Relaxed structures: amorphous P9Se51Te40

A learned potential made each cell by melting and quenching, and DFT then relaxed it at 0 K.

A cell of the glass, with its volume free (P8Se50Te39), relaxed in r2SCAN+rVV10:
97
Lattice="14.5818 0 0 0 14.5818 0 0 0 14.5818" pbc="T T T"
Se 10.783 8.567 0.123
Se 12.632 10.057 0.066
P 3.146 11.449 0.118
P 2.808 0.251 0.382
Se 7.536 8.037 0.383
Se 9.401 0.299 0.591
Te 5.42 2.394 0.62
Te 0.484 13.312 0.592
Te 6.914 10.583 1.228
Se 2.134 6.482 1.292
Te 12.486 4.075 1.736
Te 5.84 6.834 1.749
Te 1.647 4.019 1.774
Te 11.028 6.88 2.035
Se 2.45 11.723 2.157
Se 6.292 13.385 2.171
Se 0.061 0.901 2.422
Se 9.212 11.418 2.495
Se 10.262 3.236 2.72
Te 6.936 1.691 2.904
Te 14.024 7.516 3.54
Te 11.191 0.047 3.642
Se 12.761 10.016 3.553
P 7.8 12.706 3.605
Se 7.19 5.929 3.779
Te 0.038 4.472 4.035
Se 9.635 8.111 3.962
Te 5.762 3.857 4.163
Se 3.628 0.223 4.251
Se 4.925 10.98 4.3
Te 1.112 0.346 4.708
Te 3.393 6.587 4.714
Se 8.935 14.262 4.843
Te 10.184 4.434 5.001
P 11.324 9.123 5.008
Te 1.61 8.634 5.055
Te 12.626 12.846 5.104
P 6.875 11.52 5.308
P 3.934 12.839 5.378
Se 2.047 4.756 5.796
Se 12.571 7.6 6.216
Se 10.358 10.65 6.271
Se 5.948 13.365 6.332
Se 12.005 3.303 6.381
Se 6.258 8.046 6.469
Te 0.65 11.838 6.829
Se 4.835 2.501 7.335
Se 12.894 14.37 7.287
Te 10.752 1.21 7.416
Te 8.747 8.625 7.414
Se 3.523 10.093 7.685
Te 0.757 2.454 8.179
P 4.919 8.502 8.191
Te 6.321 4.499 8.28
Te 10.15 5.351 8.325
Se 2.192 13.451 8.344
Se 8.408 2.989 8.576
Te 11.435 7.973 8.613
Te 1.381 8.292 8.621
Se 9.514 13.255 8.726
Se 3.884 6.605 8.762
Te 13.902 10.444 8.771
Te 14.087 6.285 9.346
Te 7.594 10.908 9.278
Te 4.369 1.159 9.433
Se 8.199 6.589 9.491
Te 11.778 12.619 9.715
Te 7.063 0.238 9.796
Te 1.52 4.419 10.039
Se 6.052 8.957 10.09
Te 14.061 1.1 10.158
Se 1.103 13.588 10.345
Te 10.877 3.578 10.85
Se 6.175 12.619 10.77
Te 4.784 4.003 11.07
Se 2.028 9.048 11.085
Te 10.723 10.497 11.331
Se 10.081 1.26 11.872
Te 8.252 5.102 12.142
Te 2.392 6.84 12.234
Se 13.048 9.856 12.34
Se 5.802 5.884 12.544
Se 12.312 4.749 12.645
Se 6.559 1.334 13.084
Se 2.122 1.404 13.082
Se 14.055 3.269 13.106
Se 13.374 14.201 13.267
Se 3.189 3.502 13.352
Se 1.356 11.304 13.4
Se 7.408 11.789 13.427
Te 9.718 12.735 13.539
P 8.743 1.732 13.603
Se 4.209 13.34 13.965
Se 0.66 7.061 14.124
Se 4.538 9.829 14.267
Se 8.947 3.799 14.368
Se 12.92 1.693 14.492

A cell of the glass, with its volume free (P10Se51Te40), relaxed in r2SCAN+rVV10:
101
Lattice="14.7489 0 0 0 14.7489 0 0 0 14.7489" pbc="T T T"
Te 4.048 4.732 0.024
Te 11.579 1.928 0.49
Se 7.498 2.579 0.464
Te 12.218 7.219 0.562
Se 2.756 11.77 0.873
Se 10.198 10.985 0.985
Se 6.356 8.777 1.195
Se 13.247 4.033 1.273
Se 6.449 12.869 1.381
P 4.228 13.45 1.374
Se 13.611 12.664 1.523
Se 4.079 8.139 1.555
Te 9.497 3.449 1.721
Te 14.393 8.384 1.858
Te 3.206 3.439 2.248
Se 6.645 5.463 2.214
P 11.581 12.142 2.333
Te 1.251 6.08 2.355
Se 9.387 7.706 2.533
Te 2.909 10.027 2.796
P 7.222 7.529 2.924
Se 10.302 13.808 2.908
Te 6.686 11.121 3.252
P 14.467 11.378 3.325
Se 3.866 14.162 3.413
Te 1.141 0.294 3.486
Se 12.285 10.943 4.082
Se 13.351 1.241 4.238
Te 5.656 4.143 4.233
Te 11.961 4.683 4.289
Se 0.674 12.881 4.785
Se 6.627 8.15 4.885
Se 12.245 7.121 4.99
Te 1.518 6.101 5.094
Te 8.414 4.552 5.225
Te 9.307 1.732 5.282
Te 9.79 7.871 5.256
Se 3.258 7.977 5.301
Te 6.876 12.862 5.47
Se 3.206 1.525 5.645
Te 13.975 3.251 5.638
Te 9.79 13.407 5.743
Se 0.106 9.892 5.99
Se 3.509 11.3 6.521
Se 5.411 2.3 6.648
P 2.117 9.525 6.608
Se 12.473 13.885 6.926
Se 7.352 11.053 7.183
Se 1.695 1.879 7.396
Se 11.13 10.632 7.636
Se 7.999 5.03 7.685
Te 9.042 1.658 8.054
Te 4.954 9.778 8.147
Se 4.013 5.527 8.163
Te 9.435 7.228 8.233
Se 8.741 13.885 8.22
Te 0.861 14.308 8.237
Te 12.27 2.254 8.378
Se 11.353 4.85 8.391
Se 0.366 4.769 8.455
Se 13.603 7.884 8.496
P 12.363 12.364 8.498
Se 4.636 3.278 8.623
Se 2.367 8.833 8.684
Se 4.798 13.855 8.671
P 13.319 5.756 9.083
Se 14.353 11.486 9.122
Te 5.694 6.779 9.637
Te 11.506 9.104 9.633
Te 2.712 13.506 10.161
Te 8.447 10.232 10.392
Te 6.134 0.253 10.513
Se 11.735 13.058 10.614
Te 12.436 1.952 11.113
Te 2.464 3.771 11.101
Se 13.033 5.615 11.322
P 13.585 11.84 11.364
Te 9.552 6.421 11.555
Te 1.027 1.446 11.709
Se 9.991 2.746 11.708
P 0.297 6.604 11.784
Se 4.257 6.96 11.822
Se 7.683 8.202 11.753
Se 8.911 0.718 12.019
Se 2.665 10.587 11.962
Se 14.202 8.703 12.289
Se 8.496 11.978 12.255
Se 0.312 13.211 12.274
Te 4.784 9.371 12.504
Te 6.186 13.099 12.523
Se 4.263 3.066 12.818
Te 7.423 4.429 13.299
Te 12.207 13.789 13.561
Se 0.7 5.618 13.816
P 13.888 3.875 13.855
Te 1.256 9.4 13.908
Se 9.592 5.603 14.031
Te 11.739 9.71 14.147
Se 0.499 2.07 14.156
Te 9.668 14.576 14.384
Se 3.939 0.032 14.478

A cell of the glass, with its volume free (P8Se50Te39), relaxed in r2SCAN+rVV10:
97
Lattice="14.6609 0 0 0 14.6609 0 0 0 14.6609" pbc="T T T"
Se 2.088 2.421 0.039
Te 9.483 13.759 0.179
Te 12.234 3.363 0.368
Se 4.728 8.62 0.379
Te 11.7 11.297 0.37
Se 12.769 8.928 0.618
Se 9.176 8.333 0.702
Se 6.644 1.886 0.788
Te 1.906 5.351 1.181
Se 10.202 2.176 1.285
Te 6.469 4.522 1.364
Se 4.869 11.875 1.402
P 11.09 8.124 1.837
Se 1.519 7.911 1.923
Te 4.32 14.232 2.153
Te 14.083 2.754 2.325
Se 11.653 6.138 2.41
P 3.599 8.663 2.426
Te 13.779 14.591 2.554
Te 7.033 11.147 2.741
Te 6.814 7.364 2.852
P 11.65 11.613 2.89
Se 13.903 11.474 3.159
Te 8.758 3.744 3.289
Te 3.98 3.023 3.436
Se 4.326 6.761 3.45
Se 10.717 9.628 3.567
Te 8.211 13.384 3.628
Se 2.386 13.515 3.743
Te 1.677 2.136 4.641
Se 11.031 3.229 4.676
Te 0.518 6.211 4.799
Te 8.219 6.131 4.89
Se 12.902 7.264 5.071
Se 1.482 9.757 5.164
Te 5.964 2.012 5.286
Te 13.553 0.31 5.376
Se 4.692 9.815 5.642
Te 0.201 12.083 5.712
Te 4.085 13.164 5.698
Te 10.813 0.008 5.761
Se 7.583 13.722 6.15
Te 0.757 3.997 6.468
Se 11.064 12.169 6.475
Se 4.262 0.97 6.838
Te 10.539 4.443 6.84
Se 13.187 8.847 6.847
Se 5.571 4.782 6.876
Se 2.893 7.101 6.918
P 2.835 9.5 6.953
Se 6.264 8.775 7.061
Te 8.695 11.862 7.571
P 4.975 6.922 7.702
Te 2.332 12.755 7.789
Se 8.848 2.931 7.969
Se 13.68 1.198 8.4
Te 3.946 3.56 8.428
Se 11.89 7.877 8.513
Se 8.606 7.141 8.772
Se 0.012 5.544 9.094
Te 10.692 1.531 9.274
Te 5.639 11.372 9.323
Se 0.916 1.832 9.585
Se 4.899 6.943 9.907
P 13.522 7.128 9.923
Te 9.436 9.358 9.993
Se 12.891 13.301 10.045
Se 5.641 2.719 10.192
Te 7.226 5.711 10.288
Se 0.277 8.839 10.365
Te 11.819 4.036 10.581
Se 5.624 13.579 10.717
Se 1.662 14.521 10.713
Se 9.129 0.218 10.848
Se 11.988 11.28 10.918
Te 7.056 9.882 11.2
Se 9.526 4.145 11.688
Se 12.375 6.599 11.736
Se 1.786 5.584 11.81
Se 3.556 9.55 11.843
Se 12.848 0.06 11.923
Se 13.711 10.067 11.944
Te 4.084 2.529 12.328
P 0.38 0.216 12.579
Te 2.59 11.927 12.712
Te 3.967 5.231 12.958
Te 9.716 1.407 13.142
Se 0.418 2.444 13.075
Te 5.764 12.723 13.144
Se 7.077 1.898 13.202
Se 8.359 12.174 13.175
Te 9.626 6.3 13.601
P 2.778 8.572 13.723
Se 7.185 5.624 13.803
Te 0.047 5.833 13.916
Se 0.939 13.689 14.291
Se 1.544 10.351 14.483

A cell of the glass, with its volume free (P10Se52Te41), relaxed in r2SCAN+rVV10:
103
Lattice="14.8821 0 0 0 14.8821 0 0 0 14.8821" pbc="T T T"
Te 4.661 2.567 0.073
P 9.677 10.201 0.32
Se 11.368 2.93 0.449
Te 12.406 5.322 0.688
P 2.425 14.88 0.693
Se 11.684 9.181 0.795
Te 5.72 5.175 0.922
Se 8.492 8.326 0.886
Se 2.216 11.041 1.015
Te 8.274 4.248 1.179
Te 13.214 14.174 1.32
Se 14.86 2.524 1.768
Se 3.28 12.978 1.799
Se 5.635 9.907 2.001
Te 6.635 14.837 1.965
Te 0.061 10.585 2.429
Se 9.099 11.179 2.415
P 1.386 0.883 2.507
Se 1.685 5.27 2.505
Te 2.606 7.632 2.524
Te 10.756 14.198 2.641
P 7.7 9.375 2.799
Se 12.47 4.671 3.232
Se 0.018 14.314 3.485
Se 10.89 1.706 3.622
Te 6.839 2.308 3.581
Se 2.904 1.648 3.798
Se 6.455 13.203 3.898
Se 12.418 10.217 4.054
Te 4.674 9.885 4.404
Te 12.661 6.888 4.478
Se 4.303 7.345 4.46
Se 10.113 7.486 4.453
Se 7.247 5.7 4.717
P 9.432 5.339 4.878
Te 0.872 5.621 4.949
Se 0.711 9.598 4.913
Se 12.676 12.243 4.985
Te 4.116 13.304 5.114
Te 8.903 1.473 5.201
Te 9.095 12.587 6.071
Te 1.124 3.085 6.16
Se 0.559 11.44 6.249
Te 5.869 3.79 6.532
Te 12.271 3.961 6.582
Se 8.375 10.229 6.573
Se 9.99 5.022 7.108
Se 6.642 7.524 7.14
P 6.507 0.522 7.233
Se 11.442 12.334 7.157
Te 5.559 13.076 7.394
Se 14.387 14.294 7.421
Se 1.705 0.364 7.598
Te 2.422 7.904 7.673
Se 3.924 9.995 7.704
Te 13.184 8.327 7.782
Te 11.315 1.7 7.944
Se 4.881 1.805 8.107
Te 5.072 5.745 8.37
Te 0.643 4.51 8.518
Te 13.985 10.974 8.621
P 5.74 8.909 8.736
Se 7.414 10.411 8.802
Se 8.096 0.174 8.883
Te 10.718 8.354 8.886
Se 13.256 0.623 9.117
Se 2.965 4.147 9.571
Se 10.294 12.406 9.774
Se 1.405 8.132 10.017
Te 2.006 0.388 10.131
Se 12.256 5.005 10.231
Se 2.588 12.826 10.405
Se 8.044 3.109 10.49
P 7.114 1.001 10.788
P 10.671 6.463 10.762
Te 11.903 10.787 10.785
Te 5.147 12.872 10.831
Se 6.768 6.494 11.058
Se 3.049 7.428 11.55
Te 13.977 12.637 11.635
Se 6.015 9.724 11.97
Se 8.855 0.202 12.077
Te 8.36 12.559 12.196
Se 12.757 1.529 12.251
Te 3.656 3.318 12.334
Se 9.127 9.032 12.258
Te 6.99 4.314 12.516
Te 13.643 5.796 12.484
Se 11.587 7.422 12.607
Se 3.787 9.387 12.659
P 7.242 7.975 12.806
Se 10.949 2.814 13.03
Te 12.094 14.069 13.133
Se 14.769 9.416 13.215
Te 4.347 12.871 13.503
Te 2.087 5.154 13.771
Se 9.07 5.279 13.789
Se 6.766 1.603 14.029
Te 0.909 2.565 14.288
Se 0.773 14.133 14.338
Se 14.728 7.441 14.498
Te 6.851 12.379 14.603
Te 13.269 10.961 14.728

A cell of the glass, with its volume free (P8Se50Te39), relaxed in r2SCAN+rVV10:
97
Lattice="14.711 0 0 0 14.711 0 0 0 14.711" pbc="T T T"
P 5.675 4.632 0.057
Se 10.635 2.146 0.184
Te 13.014 14.245 0.348
Te 9.815 6.98 0.352
Se 5.412 6.863 0.493
Te 3.621 9.495 0.498
Se 14.497 9.355 0.623
Se 10.895 10.933 0.65
Te 3.413 0.405 0.861
Te 7.153 0.723 1.045
Te 10.188 13.331 1.063
Te 7.267 12.677 1.184
Se 1.658 8.106 1.31
Se 11.982 4.913 1.919
Se 8.378 8.684 1.907
Se 5.741 3.648 1.982
Se 14.555 12.547 1.976
Se 3.411 11.434 2.128
P 10.089 9.921 2.551
Te 1.474 0.74 2.836
Se 11.758 8.43 3.014
Se 5.596 0.815 3.187
Te 5.046 6.548 3.186
Se 0.815 4.579 3.731
Te 10.095 2.644 3.798
Se 2.453 2.9 3.808
Te 8.109 4.536 3.925
Se 5.457 13.327 3.959
Te 13.112 12.645 4.104
Se 5.587 8.869 4.17
Se 9.619 11.194 4.205
Te 3.461 10.203 4.397
Se 13.62 1.601 4.788
Se 0.205 8.978 4.975
Se 9.152 0.672 5.13
Te 12.587 9.727 5.117
P 14.183 3.578 5.249
Se 0.617 12.69 5.422
Se 12.602 5.244 5.479
Te 8.741 8.066 5.527
Se 5.267 3.293 6.048
Te 3.862 5.339 6.326
Te 9.163 5.439 6.427
Te 6.189 13.21 6.399
Se 3.799 12.959 7.062
Te 0.259 10.873 7.228
Se 0.346 3.349 7.33
Se 12.007 13.696 7.323
Te 8.995 1.536 7.609
Se 3.245 8.794 7.594
P 12.75 5.804 7.694
Te 7.691 9.105 7.808
Te 11.725 2.132 7.92
Te 5.424 7.116 8.026
Se 11.964 7.749 7.958
Se 0.288 5.565 8.127
Se 7.377 5.212 8.219
Te 9.649 13.156 8.166
Te 3.006 0.471 8.318
Te 5.236 1.966 8.295
Se 10.255 10.545 8.437
Se 11.555 4.441 9.046
Te 3.902 10.548 9.256
Te 13.535 14.352 9.295
Se 0.525 12.415 9.409
Se 0.135 8.283 9.731
Se 3.341 4.46 10.093
P 2.177 7.663 10.535
Se 7.365 10.651 10.486
P 9.57 10.478 10.643
Se 9.031 2.404 10.725
Te 1.831 2.555 11.023
Se 4.377 13.554 10.968
Se 10.125 8.3 11.08
Te 7.358 4.326 11.217
Te 13.719 9.953 11.309
Se 3.102 9.447 11.507
Te 8.002 0.117 11.817
Te 13.783 2.555 11.812
Se 10.467 11.976 11.849
Te 5.379 0.919 12.017
Se 5.467 6.603 12.04
P 3.642 5.437 12.086
Se 1.732 6.589 12.539
Se 4.686 12.047 12.815
Te 11.467 0.834 12.867
Te 8.385 8.005 12.925
Se 11.112 5.236 13.075
Te 7.243 11.934 13.097
Se 13.618 12.54 13.18
Te 13.233 8.233 13.412
Se 1.846 0.118 13.552
Se 3.756 3.851 13.719
Se 7.546 3.894 13.802
Te 1.325 12.324 13.886
Se 14.067 3.316 14.252
P 11.952 4.036 14.677

A cell of the glass, with its volume free (P10Se52Te41), relaxed in r2SCAN+rVV10:
103
Lattice="14.9623 0 0 0 14.9623 0 0 0 14.9623" pbc="T T T"
Se 6.534 4.916 0.052
Se 11.667 12.4 0.214
P 9.577 3.363 0.682
Se 3.591 4.308 0.676
Te 2.961 9.114 0.651
Se 12.838 4.351 0.816
P 5.038 11.894 0.753
Se 0.744 1.61 1.414
Se 8.472 11.132 1.393
Se 2.95 11.579 1.614
Se 13.391 13.072 1.613
Se 9.347 14.432 1.616
Se 2.707 0.343 1.806
Te 6.328 7.569 1.914
Se 14.504 11.057 2.111
Se 5.778 13.628 2.142
P 11.113 3.89 2.2
Se 8.07 2.817 2.288
Te 1.643 5.01 2.323
Te 13.693 6.347 2.268
P 7.926 12.902 2.43
Te 4.457 2.03 2.537
Se 11.003 9.213 2.665
Se 11.469 1.723 2.897
Se 11.187 6.911 2.958
P 9.277 1.08 3.25
Te 6.41 9.881 3.38
Se 7.859 6.29 3.508
Se 2.285 7.17 3.481
Te 0.19 2.083 3.87
Te 13.468 9.991 4.215
Se 14.494 14.717 4.547
Se 4.166 9.438 4.715
Se 7.922 12.88 4.708
Te 1.976 13.606 4.77
Te 3.845 2.559 5.191
Se 10.102 12.182 5.213
Se 0.824 10.077 5.527
Te 11.238 14.43 5.529
Te 4.565 11.898 5.569
Te 6.597 5.806 5.696
Te 10.423 6.02 5.743
Te 6.508 3.042 5.764
Te 13.651 5.458 6.004
Te 2.631 6.67 6.042
Se 1.171 4.635 6.231
Se 10.113 8.525 6.251
Te 7.662 9.037 6.648
Se 11.843 2.486 6.732
Se 1.091 12.144 6.687
Te 5.651 14.695 6.812
Te 14.043 8.553 7.43
Te 9.555 0.662 7.51
Te 13.297 12.668 7.618
Se 4.329 10.583 7.81
Se 9.523 4.991 8.034
Se 7.729 13.739 7.996
P 11.393 3.818 8.406
P 13.23 5.174 8.481
Se 2.098 0.151 8.848
Se 4.942 5.687 8.866
Se 12.211 7.158 8.873
Te 4.462 1.098 9.08
Se 7.803 8.414 9.207
Te 14.427 10.672 9.237
Te 10.846 12.902 9.159
Se 7.287 2.332 9.334
Se 10.771 10.341 9.543
Te 4.585 12.248 9.692
P 8.497 10.49 9.78
Se 1.806 7.275 9.965
Se 2.261 13.106 10.162
Te 1.803 4.772 10.333
Se 11.221 2.821 10.352
Se 14.218 0.025 10.568
Te 6.259 4.521 10.568
Te 4.13 8.256 10.66
Te 8.528 2.107 11.619
Te 12.993 7.911 11.649
Te 11.885 14.494 11.586
Te 4.215 2.883 11.904
Se 2.942 10.273 11.86
Te 13.008 5.178 11.975
P 8.474 10.287 11.982
Se 0.461 4.56 12.517
Se 9.28 8.219 12.456
Se 6.38 10.483 12.56
Te 6.316 13.47 12.628
Se 9.63 11.977 12.727
P 14.9 14.961 12.756
Te 12.762 11.765 12.871
Te 5.719 6.664 13.102
Se 1.848 0.787 13.16
Te 6.233 1.337 13.258
Se 0.179 12.727 13.293
Se 1.505 9.442 13.535
Se 13.168 0.891 13.773
Te 3.102 6.292 13.921
Se 4.185 13.12 13.983
Se 10.123 1.874 14.217
Te 13.104 8.937 14.286
Se 8.913 5.363 14.847
Te 10.37 8.704 14.845
